Relaxed surfaces of PtNi4O6 (Fddd)

Miller indices refer to the conventional cell with roughly a = 6.0 Å, b = 8.5 Å, c = 17.6 Å. A slab's termination, or an adsorbate's site, needn't be the most stable one. Unless it was free, the lattice is the bulk crystal's, which may come from another functional.

A (103) slab (48 Ni, 72 O and 12 Pt atoms), relaxed in r2SCAN+U:
132
Lattice="8.5087 0 0 0 12.5592 0 0 0 24.9512" pbc="T T F"
O 0.954 1.155 6.945
O 7.555 7.435 6.944
Ni 7.397 1.064 7.238
Ni 3.401 5.132 7.219
Ni 1.113 7.344 7.238
Ni 5.108 11.412 7.219
O 5.34 0.871 7.322
Ni 3.223 1.139 7.266
Pt 1.025 3.112 7.27
O 3.057 3.14 7.307
O 7.543 3.124 7.261
O 0.907 5.204 7.293
Ni 7.362 5.297 7.3
O 5.397 5.473 7.272
O 3.169 7.15 7.322
Ni 5.286 7.419 7.266
O 0.966 9.404 7.261
O 5.452 9.42 7.307
Pt 7.484 9.391 7.27
O 7.602 11.484 7.293
Ni 1.147 11.576 7.3
O 3.112 11.753 7.272
O 1.139 3.331 9.23
O 3.236 5.289 9.207
O 7.37 9.61 9.23
O 5.273 11.568 9.207
Pt 5.311 1.042 9.337
O 3.303 1.083 9.34
O 7.325 1.057 9.333
Ni 7.408 3.117 9.271
Ni 5.345 5.249 9.277
Ni 1.053 5.319 9.335
O 1.184 7.337 9.333
Pt 3.197 7.322 9.337
O 5.206 7.363 9.34
Ni 1.101 9.397 9.271
Ni 3.164 11.529 9.277
Ni 7.455 11.598 9.335
Ni 3.217 3.194 9.36
O 7.424 5.135 9.392
Ni 5.292 9.474 9.36
O 1.085 11.414 9.392
O 5.278 3.091 9.468
O 3.231 9.371 9.468
O 7.531 3.207 11.288
O 0.978 9.487 11.288
Ni 3.197 1.013 11.381
O 5.374 1.202 11.402
Ni 1.066 3.117 11.418
O 0.955 5.23 11.41
O 5.442 5.246 11.442
Pt 7.454 5.246 11.427
Ni 5.312 7.293 11.382
O 3.135 7.481 11.402
Ni 7.443 9.396 11.418
Pt 1.054 11.526 11.427
O 3.067 11.525 11.441
O 7.554 11.51 11.41
Ni 7.437 1.093 11.466
O 3.128 3.025 11.483
Ni 5.32 3.203 11.478
Ni 1.072 7.373 11.466
O 5.381 9.305 11.483
Ni 3.189 9.483 11.478
O 1.005 1.01 11.551
O 7.504 7.289 11.551
O 3.249 1.099 13.4
O 5.26 7.378 13.4
O 7.389 0.907 13.549
Ni 5.326 1.015 13.485
O 1.188 3.142 13.51
Pt 3.2 3.142 13.524
O 5.209 3.158 13.541
Ni 1.065 5.185 13.473
Ni 5.321 5.271 13.533
O 7.382 5.363 13.469
O 1.12 7.186 13.549
Ni 3.183 7.295 13.485
O 3.299 9.437 13.541
Pt 5.309 9.422 13.524
O 7.321 9.422 13.51
Ni 7.444 11.464 13.473
O 1.126 11.642 13.468
Ni 3.188 11.551 13.533
Ni 1.058 1.095 13.57
Ni 7.451 7.375 13.57
O 3.276 5.18 13.663
O 5.232 11.46 13.663
O 1.024 5.297 15.483
O 7.485 11.577 15.483
O 0.951 1.025 15.611
O 5.438 1.051 15.618
Pt 7.452 1.066 15.614
Ni 5.308 3.069 15.616
O 3.17 3.253 15.559
Ni 7.471 5.194 15.591
Pt 1.057 7.346 15.614
O 3.071 7.331 15.618
O 7.557 7.305 15.611
Ni 3.201 9.349 15.616
O 5.339 9.533 15.559
Ni 1.038 11.474 15.591
Ni 1.09 3.139 15.674
O 7.49 3.099 15.744
O 5.393 5.057 15.721
Ni 3.154 5.271 15.68
O 1.019 9.379 15.744
Ni 7.418 9.418 15.674
O 3.116 11.337 15.721
Ni 5.355 11.55 15.68
O 7.423 1.238 17.629
O 7.312 5.248 17.644
O 1.086 7.517 17.629
O 1.197 11.528 17.644
Ni 1.032 0.969 17.685
Ni 5.367 1.044 17.713
O 1.143 2.915 17.679
Ni 3.108 3.091 17.651
O 5.161 3.184 17.658
Ni 7.655 3.256 17.732
O 3.288 5.264 17.69
Pt 5.28 5.276 17.681
Ni 7.477 7.249 17.685
Ni 3.142 7.324 17.713
O 7.366 9.195 17.679
Ni 5.401 9.371 17.651
Ni 0.854 9.535 17.732
O 3.348 9.463 17.658
O 5.221 11.543 17.69
Pt 3.23 11.556 17.681
O 3.301 0.953 18.007
O 5.209 7.233 18.007

A (010) slab (32 Ni, 48 O and 8 Pt atoms), relaxed in r2SCAN+U:
88
Lattice="5.9431 0 0 2.9677 8.8506 0 0 0 29.3441" pbc="T T F"
O 2.228 2.213 6.966
Ni 3.662 0.684 7.248
Ni 6.736 3.742 7.248
Pt 3.711 6.638 7.192
Ni 0.817 0.844 7.306
O 5.199 2.213 7.308
Ni 3.639 3.582 7.306
O 5.018 5.047 7.26
O 8.348 8.229 7.26
O 2.349 5.091 7.351
O 5.074 8.185 7.351
O 3.712 6.638 9.135
O 3.832 0.702 9.3
Pt 5.199 2.213 9.347
O 6.567 3.723 9.3
Ni 5.208 5.212 9.305
Ni 8.158 8.064 9.305
O 0.618 0.693 9.438
O 3.838 3.732 9.438
Ni 2.215 5.101 9.352
Ni 5.208 8.175 9.353
O 6.683 6.638 9.469
O 5.199 2.213 11.355
O 2.103 5.115 11.418
O 5.32 8.161 11.418
Ni 0.74 0.684 11.486
Ni 3.711 0.805 11.479
Ni 6.687 3.62 11.479
Ni 3.716 3.741 11.486
O 5.329 5.107 11.538
Pt 6.683 6.638 11.476
O 8.037 8.169 11.538
O 2.228 2.213 11.6
O 6.683 6.638 13.49
O 0.871 0.682 13.551
Pt 2.228 2.213 13.61
O 3.584 3.743 13.551
Ni 5.2 5.111 13.608
Ni 2.226 5.234 13.608
Ni 5.197 8.042 13.608
Ni 8.166 8.165 13.608
O 3.585 0.683 13.663
O 6.814 3.743 13.663
O 3.712 6.638 13.723
O 2.228 2.213 15.621
Ni 3.716 0.685 15.737
Ni 0.742 0.808 15.736
Ni 3.713 3.617 15.736
Ni 6.683 3.74 15.737
O 5.068 5.108 15.681
Pt 3.712 6.638 15.735
O 8.298 8.168 15.681
O 2.355 5.107 15.793
O 5.068 8.169 15.793
O 5.199 2.213 15.854
O 3.712 6.638 17.744
O 3.845 0.682 17.806
O 6.554 3.743 17.806
O 0.619 0.69 17.926
Pt 5.199 2.213 17.868
O 3.836 3.735 17.926
Ni 2.224 5.11 17.858
Ni 5.195 5.231 17.865
Ni 8.171 8.045 17.865
Ni 5.199 8.166 17.858
O 6.683 6.638 17.989
O 5.199 2.213 19.875
O 2.102 5.118 19.906
O 5.322 8.157 19.906
Ni 0.731 0.675 19.992
Ni 3.724 0.787 20.039
Ni 6.674 3.639 20.039
Ni 3.724 3.75 19.992
O 5.316 5.128 20.044
Pt 6.683 6.638 19.997
O 8.051 8.148 20.044
O 2.228 2.212 20.21
O 0.866 0.666 21.993
O 3.59 3.76 21.993
Ni 2.301 5.269 22.038
O 6.683 6.638 22.036
Ni 5.122 8.007 22.038
O 3.534 0.622 22.085
O 6.864 3.803 22.085
Ni 5.146 5.11 22.096
Ni 8.22 8.167 22.096
Pt 2.228 2.213 22.152
O 3.711 6.638 22.378

A (011) slab (48 Ni, 72 O and 12 Pt atoms), relaxed in r2SCAN+U:
132
Lattice="5.9431 0 0 -0.0077 19.6399 0 0 0 25.5156" pbc="T T F"
O 0.866 0.049 7.19
O 5.075 4.958 7.187
O 0.862 9.869 7.19
O 5.072 14.778 7.187
Ni 0.654 3.936 7.742
Ni 5.285 8.846 7.749
Ni 0.65 13.756 7.742
Ni 5.281 18.666 7.749
Ni 3.805 3.591 7.833
Ni 2.133 8.502 7.842
Ni 3.801 13.411 7.833
Ni 2.129 18.322 7.842
O 2.108 2.746 8.305
O 3.831 7.651 8.299
O 2.104 12.566 8.305
O 3.827 17.471 8.299
O 5.384 2.539 8.365
O 0.556 7.444 8.354
O 5.38 12.359 8.365
O 0.552 17.264 8.354
Pt 0.834 1.188 8.86
Pt 5.108 6.094 8.858
Pt 0.83 11.008 8.86
Pt 5.104 15.914 8.858
O 3.775 4.698 9.546
O 2.165 9.614 9.548
O 3.772 14.518 9.546
O 2.162 19.434 9.548
O 0.558 4.811 9.618
O 5.382 9.722 9.623
O 0.555 14.631 9.618
O 5.378 19.542 9.623
Ni 2.203 3.529 10.208
Ni 3.739 8.437 10.203
Ni 2.199 13.349 10.208
Ni 3.736 18.257 10.203
Ni 5.204 3.397 10.257
Ni 0.738 8.306 10.25
Ni 5.2 13.217 10.257
Ni 0.734 18.126 10.25
O 0.777 2.097 10.69
O 5.167 7.006 10.687
O 0.773 11.917 10.69
O 5.163 16.826 10.687
O 3.716 2.187 10.957
O 2.227 7.096 10.952
O 3.713 12.007 10.957
O 2.223 16.916 10.952
Ni 2.232 0.876 11.45
Ni 3.713 5.786 11.45
Ni 2.228 10.696 11.45
Ni 3.709 15.606 11.45
Ni 5.225 0.794 11.487
Ni 0.72 5.703 11.483
Ni 5.221 10.614 11.487
Ni 0.716 15.523 11.483
O 2.346 4.429 12.061
O 3.597 9.338 12.056
O 2.342 14.249 12.061
O 3.593 19.158 12.056
O 5.075 4.479 12.16
O 0.867 9.386 12.155
O 5.071 14.299 12.16
O 0.863 19.206 12.155
Pt 3.709 3.075 12.76
Pt 2.234 7.984 12.756
Pt 3.705 12.895 12.76
Pt 2.23 17.804 12.756
O 5.076 1.672 13.361
O 0.868 6.579 13.356
O 5.072 11.492 13.361
O 0.864 16.399 13.356
O 2.347 1.721 13.46
O 3.598 6.63 13.454
O 2.343 11.541 13.46
O 3.594 16.45 13.454
Ni 0.722 0.445 14.029
Ni 5.223 5.355 14.032
Ni 0.718 10.265 14.029
Ni 5.219 15.175 14.032
Ni 3.715 0.362 14.066
Ni 2.23 5.272 14.066
Ni 3.711 10.182 14.066
Ni 2.226 15.092 14.066
O 3.716 3.963 14.563
O 2.227 8.872 14.559
O 3.712 13.783 14.563
O 2.223 18.692 14.559
O 0.776 4.052 14.829
O 5.167 8.962 14.825
O 0.772 13.872 14.829
O 5.163 18.782 14.825
Ni 2.204 2.622 15.313
Ni 5.205 2.753 15.265
Ni 3.741 7.53 15.308
Ni 0.739 7.662 15.258
Ni 2.2 12.442 15.313
Ni 5.201 12.572 15.265
Ni 3.737 17.349 15.308
Ni 0.735 17.482 15.258
O 0.561 1.336 15.893
O 5.385 6.247 15.897
O 0.557 11.156 15.893
O 5.381 16.067 15.897
O 3.778 1.445 15.968
O 2.168 6.361 15.97
O 3.774 11.265 15.968
O 2.164 16.181 15.97
Pt 5.113 0.051 16.656
Pt 0.835 4.964 16.658
Pt 5.109 9.871 16.656
Pt 0.831 14.784 16.658
O 2.112 3.408 17.217
O 5.388 3.615 17.162
O 3.835 8.313 17.211
O 0.559 8.519 17.151
O 2.108 13.228 17.217
O 5.384 13.435 17.162
O 3.831 18.133 17.211
O 0.555 18.339 17.151
Ni 3.81 2.556 17.674
Ni 2.138 7.467 17.683
Ni 3.807 12.376 17.674
Ni 2.134 17.287 17.683
Ni 0.658 2.213 17.767
Ni 5.289 7.123 17.773
Ni 0.654 12.033 17.767
Ni 5.285 16.943 17.773
O 5.081 1.19 18.326
O 0.868 6.101 18.329
O 5.077 11.01 18.326
O 0.864 15.921 18.329

A (113) slab (48 Ni, 72 O and 12 Pt atoms), relaxed in r2SCAN+U with the first 54 atoms held:
132
Lattice="10.3787 0 0 5.1025 11.476 0 0 0 25.5815" pbc="T T F"
O 4.685 8.401 10.84
O 9.874 8.401 10.84
O 1.16 0.663 10.86
O 6.349 0.663 10.86
Ni 2.106 2.479 10.868
Ni 7.296 2.479 10.868
O 2.836 4.357 10.934
O 8.025 4.357 10.934
Ni 5.508 10.237 10.956
Ni 10.697 10.237 10.956
O 3.97 1.846 11.829
O 9.16 1.846 11.829
Ni 6.401 7.442 11.807
Ni 11.59 7.442 11.807
Ni 4.7 3.724 11.895
Ni 9.889 3.724 11.895
O 5.647 5.54 11.903
O 10.836 5.54 11.903
O 7.224 9.278 11.923
O 12.414 9.278 11.923
O 1.378 2.897 12.7
O 6.568 2.897 12.7
Ni 5.593 1.024 12.824
Ni 10.782 1.024 12.824
Pt 7.295 4.807 12.791
Pt 12.485 4.807 12.791
Ni 8.995 8.592 12.756
Ni 14.184 8.592 12.756
O 4.751 10.504 12.841
O 9.94 10.504 12.841
O 8.121 6.673 12.934
O 13.31 6.673 12.934
O 5.574 7.904 13.586
O 10.764 7.904 13.586
Ni 3 2.078 13.696
Ni 8.189 2.078 13.696
O 3.755 4.074 13.679
O 8.944 4.074 13.679
Pt 6.4 9.77 13.73
Pt 11.589 9.77 13.73
O 2.025 0.204 13.82
O 7.214 0.204 13.82
Ni 4.7 5.985 13.765
Ni 9.89 5.985 13.765
O 6.471 5.299 14.597
O 11.66 5.299 14.597
O 8.048 9.037 14.618
O 13.238 9.037 14.618
Ni 8.995 10.854 14.625
Ni 14.184 10.854 14.625
O 4.622 1.255 14.691
O 9.811 1.255 14.691
Ni 7.294 7.136 14.714
Ni 12.483 7.136 14.714
Ni 5.967 5.61 7.262
Ni 11.157 5.61 7.262
O 6.452 7.435 7.284
O 11.641 7.435 7.284
Ni 4.751 10.494 8.138
Ni 9.94 10.494 8.138
O 0.367 0.809 8.198
O 5.556 0.809 8.198
O 2.277 4.963 8.164
O 7.466 4.963 8.164
Ni 8.179 6.861 8.16
Ni 13.368 6.861 8.16
O 3.888 8.686 8.206
O 9.078 8.686 8.206
O 4.777 5.951 8.764
O 9.967 5.951 8.764
Ni 2.079 0.354 9.04
Ni 7.268 0.354 9.04
Pt 5.543 7.88 9.012
Pt 10.733 7.88 9.012
O 3.035 2.141 9.107
O 8.224 2.141 9.107
Ni 3.738 4.072 9.098
Ni 8.928 4.072 9.097
O 6.336 9.74 9.162
O 11.525 9.74 9.162
O 8.917 11.025 9.749
O 14.107 11.025 9.749
Pt 4.689 1.387 9.93
Pt 9.878 1.387 9.93
Ni 6.451 5.176 9.946
Ni 11.64 5.176 9.946
O 7.191 7.158 9.929
O 12.38 7.158 9.929
O 5.398 3.312 10.014
O 10.587 3.312 10.014
Ni 8.129 9.084 9.997
Ni 13.318 9.084 9.997
Ni 1.259 0.641 15.637
Ni 6.449 0.641 15.637
Ni 2.974 4.407 15.583
Ni 8.163 4.407 15.583
O 3.888 6.184 15.574
O 9.078 6.184 15.574
O 5.649 10.205 15.6
O 10.838 10.205 15.6
O 2.243 2.495 15.659
O 7.432 2.495 15.659
Ni 7.26 9.374 16.515
Ni 12.45 9.374 16.515
O 8.195 11.295 16.453
O 13.384 11.295 16.453
Pt 3.868 1.716 16.586
Pt 9.057 1.716 16.586
Ni 5.594 5.648 16.6
Ni 10.784 5.648 16.6
O 6.612 7.463 16.574
O 11.802 7.463 16.574
O 4.75 3.538 16.784
O 9.94 3.538 16.784
Ni 9.749 10.409 17.319
Ni 14.939 10.409 17.319
O 5.496 0.865 17.4
O 10.685 0.865 17.4
O 7.35 4.967 17.388
O 12.539 4.967 17.388
Ni 1.27 2.748 17.456
Ni 6.46 2.748 17.456
Pt 8.208 6.883 17.585
Pt 13.397 6.883 17.585
O 8.689 8.824 17.722
O 13.878 8.824 17.722
O 2.97 2.298 18.293
O 8.159 2.298 18.293
O 4.501 5.854 18.259
O 9.691 5.854 18.259
Ni 3.674 4.086 18.366
Ni 8.864 4.086 18.366
